Relaxed structures from a DFT study of IrO2 adsorbed on Ir(111)

They can include metastable forms and reference structures, such as a clean host or a free molecule. Learned potentials proposed many of the starting structures, and made any amorphous part.

A slab (Ir97O2), relaxed in rev-vdW-DF2 with the first 64 atoms held:
99
Lattice="10.9144 0 0 -5.4572 9.4522 0 0 0 27.5" pbc="T T F"
Ir 1.364 0.788 6
Ir 4.093 0.788 6
Ir 6.822 0.788 6
Ir 9.55 0.788 6
Ir 0 3.151 6
Ir 2.729 3.151 6
Ir 5.457 3.151 6
Ir 8.186 3.151 6
Ir -1.364 5.514 6
Ir 1.364 5.514 6
Ir 4.093 5.514 6
Ir 6.822 5.514 6
Ir -2.729 7.877 6
Ir 0 7.877 6
Ir 2.729 7.877 6
Ir 5.457 7.877 6
Ir 0 0 8.228
Ir 2.729 0 8.228
Ir 5.457 0 8.228
Ir 8.186 0 8.228
Ir -1.364 2.363 8.228
Ir 1.364 2.363 8.228
Ir 4.093 2.363 8.228
Ir 6.822 2.363 8.228
Ir -2.729 4.726 8.228
Ir 0 4.726 8.228
Ir 2.729 4.726 8.228
Ir 5.457 4.726 8.228
Ir -4.093 7.089 8.228
Ir -1.364 7.089 8.228
Ir 1.364 7.089 8.228
Ir 4.093 7.089 8.228
Ir 0 1.575 10.456
Ir 2.729 1.575 10.456
Ir 5.457 1.575 10.456
Ir 8.186 1.575 10.456
Ir -1.364 3.938 10.456
Ir 1.364 3.938 10.456
Ir 4.093 3.938 10.456
Ir 6.822 3.938 10.456
Ir -2.729 6.301 10.456
Ir 0 6.301 10.456
Ir 2.729 6.301 10.456
Ir 5.457 6.301 10.456
Ir -4.093 8.665 10.456
Ir -1.364 8.665 10.456
Ir 1.364 8.665 10.456
Ir 4.093 8.665 10.456
Ir 1.364 0.788 12.684
Ir 4.093 0.788 12.684
Ir 6.822 0.788 12.684
Ir 9.55 0.788 12.684
Ir 0 3.151 12.684
Ir 2.729 3.151 12.684
Ir 5.457 3.151 12.684
Ir 8.186 3.151 12.684
Ir -1.364 5.514 12.684
Ir 1.364 5.514 12.684
Ir 4.093 5.514 12.684
Ir 6.822 5.514 12.684
Ir -2.729 7.877 12.684
Ir 0 7.877 12.684
Ir 2.729 7.877 12.684
Ir 5.457 7.877 12.684
Ir -1.361 2.357 14.896
Ir 1.369 2.377 14.904
Ir 4.096 2.358 14.9
Ir 6.826 2.356 14.895
Ir -2.723 4.718 14.892
Ir 0.01 4.735 14.911
Ir 2.732 4.733 14.908
Ir 5.463 4.719 14.892
Ir -4.09 7.086 14.895
Ir -1.345 7.081 14.91
Ir 1.368 7.09 14.911
Ir 4.082 7.077 14.912
Ir -2.72 9.446 14.89
Ir 0.021 9.436 14.928
Ir 2.715 9.434 14.93
Ir 5.454 9.445 14.888
Ir 0.011 1.564 17.077
Ir 2.737 1.562 17.08
Ir 5.464 1.581 17.08
Ir 8.204 1.58 17.077
Ir -1.365 3.911 17.083
Ir 1.378 3.905 17.089
Ir 4.125 3.906 17.085
Ir 6.837 3.928 17.08
Ir 2.848 6.248 17.145
Ir -2.735 6.291 17.074
Ir -0.094 6.265 17.14
Ir 5.487 6.294 17.076
Ir -4.086 8.661 17.075
Ir -1.394 8.671 17.074
Ir 4.138 8.668 17.073
Ir 1.373 8.702 17.192
Ir 1.38 6.536 19.138
O 1.373 8.393 19.167
O 1.378 5.351 20.376

A slab (Ir97O2), relaxed in rev-vdW-DF2 with the first 64 atoms held:
99
Lattice="10.9144 0 0 -5.4572 9.4522 0 0 0 27.5" pbc="T T F"
Ir 1.364 0.788 6
Ir 4.093 0.788 6
Ir 6.822 0.788 6
Ir 9.55 0.788 6
Ir 0 3.151 6
Ir 2.729 3.151 6
Ir 5.457 3.151 6
Ir 8.186 3.151 6
Ir -1.364 5.514 6
Ir 1.364 5.514 6
Ir 4.093 5.514 6
Ir 6.822 5.514 6
Ir -2.729 7.877 6
Ir 0 7.877 6
Ir 2.729 7.877 6
Ir 5.457 7.877 6
Ir 0 0 8.228
Ir 2.729 0 8.228
Ir 5.457 0 8.228
Ir 8.186 0 8.228
Ir -1.364 2.363 8.228
Ir 1.364 2.363 8.228
Ir 4.093 2.363 8.228
Ir 6.822 2.363 8.228
Ir -2.729 4.726 8.228
Ir 0 4.726 8.228
Ir 2.729 4.726 8.228
Ir 5.457 4.726 8.228
Ir -4.093 7.089 8.228
Ir -1.364 7.089 8.228
Ir 1.364 7.089 8.228
Ir 4.093 7.089 8.228
Ir 0 1.575 10.456
Ir 2.729 1.575 10.456
Ir 5.457 1.575 10.456
Ir 8.186 1.575 10.456
Ir -1.364 3.938 10.456
Ir 1.364 3.938 10.456
Ir 4.093 3.938 10.456
Ir 6.822 3.938 10.456
Ir -2.729 6.301 10.456
Ir 0 6.301 10.456
Ir 2.729 6.301 10.456
Ir 5.457 6.301 10.456
Ir -4.093 8.665 10.456
Ir -1.364 8.665 10.456
Ir 1.364 8.665 10.456
Ir 4.093 8.665 10.456
Ir 1.364 0.788 12.684
Ir 4.093 0.788 12.684
Ir 6.822 0.788 12.684
Ir 9.55 0.788 12.684
Ir 0 3.151 12.684
Ir 2.729 3.151 12.684
Ir 5.457 3.151 12.684
Ir 8.186 3.151 12.684
Ir -1.364 5.514 12.684
Ir 1.364 5.514 12.684
Ir 4.093 5.514 12.684
Ir 6.822 5.514 12.684
Ir -2.729 7.877 12.684
Ir 0 7.877 12.684
Ir 2.729 7.877 12.684
Ir 5.457 7.877 12.684
Ir 0.011 0.003 14.923
Ir 2.738 0.01 14.919
Ir 5.465 0.002 14.9
Ir 4.064 2.34 14.945
Ir -1.36 2.357 14.883
Ir 1.378 2.352 14.92
Ir 6.819 2.356 14.891
Ir 0.01 4.726 14.886
Ir 2.736 4.727 14.898
Ir 5.452 4.725 14.886
Ir 8.183 4.723 14.877
Ir -4.09 7.092 14.885
Ir -1.353 7.088 14.884
Ir 1.381 7.095 14.894
Ir 4.105 7.12 14.934
Ir 2.76 9.443 14.934
Ir 5.487 1.571 17.085
Ir 8.175 1.604 17.071
Ir -0.074 1.734 17.087
Ir 4.109 3.949 17.08
Ir 6.832 3.938 17.067
Ir -1.373 3.968 17.064
Ir 1.387 3.991 17.08
Ir -2.698 6.264 17.064
Ir 0.028 6.298 17.075
Ir 2.749 6.306 17.082
Ir 5.486 6.269 17.073
Ir -3.969 8.517 17.084
Ir -1.287 8.627 17.077
Ir 1.387 8.659 17.091
Ir 2.773 1.58 17.28
Ir 4.112 8.659 17.297
Ir 0.795 0.451 18.986
O 4.635 8.962 19.216
O 2.399 1.365 19.263

A slab (Ir97O2), relaxed in rev-vdW-DF2 with the first 64 atoms held:
99
Lattice="10.9144 0 0 -5.4572 9.4522 0 0 0 27.5" pbc="T T F"
Ir 1.364 0.788 6
Ir 4.093 0.788 6
Ir 6.822 0.788 6
Ir 9.55 0.788 6
Ir 0 3.151 6
Ir 2.729 3.151 6
Ir 5.457 3.151 6
Ir 8.186 3.151 6
Ir -1.364 5.514 6
Ir 1.364 5.514 6
Ir 4.093 5.514 6
Ir 6.822 5.514 6
Ir -2.729 7.877 6
Ir 0 7.877 6
Ir 2.729 7.877 6
Ir 5.457 7.877 6
Ir 0 0 8.228
Ir 2.729 0 8.228
Ir 5.457 0 8.228
Ir 8.186 0 8.228
Ir -1.364 2.363 8.228
Ir 1.364 2.363 8.228
Ir 4.093 2.363 8.228
Ir 6.822 2.363 8.228
Ir -2.729 4.726 8.228
Ir 0 4.726 8.228
Ir 2.729 4.726 8.228
Ir 5.457 4.726 8.228
Ir -4.093 7.089 8.228
Ir -1.364 7.089 8.228
Ir 1.364 7.089 8.228
Ir 4.093 7.089 8.228
Ir 0 1.575 10.456
Ir 2.729 1.575 10.456
Ir 5.457 1.575 10.456
Ir 8.186 1.575 10.456
Ir -1.364 3.938 10.456
Ir 1.364 3.938 10.456
Ir 4.093 3.938 10.456
Ir 6.822 3.938 10.456
Ir -2.729 6.301 10.456
Ir 0 6.301 10.456
Ir 2.729 6.301 10.456
Ir 5.457 6.301 10.456
Ir -4.093 8.665 10.456
Ir -1.364 8.665 10.456
Ir 1.364 8.665 10.456
Ir 4.093 8.665 10.456
Ir 1.364 0.788 12.684
Ir 4.093 0.788 12.684
Ir 6.822 0.788 12.684
Ir 9.55 0.788 12.684
Ir 0 3.151 12.684
Ir 2.729 3.151 12.684
Ir 5.457 3.151 12.684
Ir 8.186 3.151 12.684
Ir -1.364 5.514 12.684
Ir 1.364 5.514 12.684
Ir 4.093 5.514 12.684
Ir 6.822 5.514 12.684
Ir -2.729 7.877 12.684
Ir 0 7.877 12.684
Ir 2.729 7.877 12.684
Ir 5.457 7.877 12.684
Ir -1.359 2.352 14.888
Ir 1.371 2.359 14.891
Ir 4.093 2.364 14.9
Ir 6.829 2.36 14.891
Ir 0.013 4.721 14.892
Ir 2.726 4.743 14.914
Ir 5.458 4.726 14.894
Ir 8.188 4.72 14.888
Ir -1.348 7.084 14.924
Ir 1.363 7.093 14.9
Ir 4.08 7.081 14.912
Ir 6.822 7.085 14.9
Ir -2.694 9.432 14.934
Ir 0.012 9.448 14.9
Ir 2.713 9.433 14.934
Ir 5.463 9.438 14.898
Ir 0.013 1.565 17.078
Ir 2.732 1.571 17.083
Ir 5.457 1.638 17.06
Ir 8.212 1.589 17.074
Ir -1.364 3.902 17.077
Ir 1.385 3.887 17.072
Ir 4.098 3.941 17.085
Ir 6.834 3.939 17.082
Ir -0.093 6.203 17.105
Ir -2.75 6.278 17.076
Ir 5.461 6.296 17.085
Ir -4.069 8.653 17.087
Ir 4.14 8.667 17.081
Ir 2.761 6.275 17.15
Ir -1.35 8.658 17.169
Ir 1.403 8.761 17.181
O 0.122 8.574 18.771
Ir 1.204 6.954 19.1
O 1.59 6.085 20.523
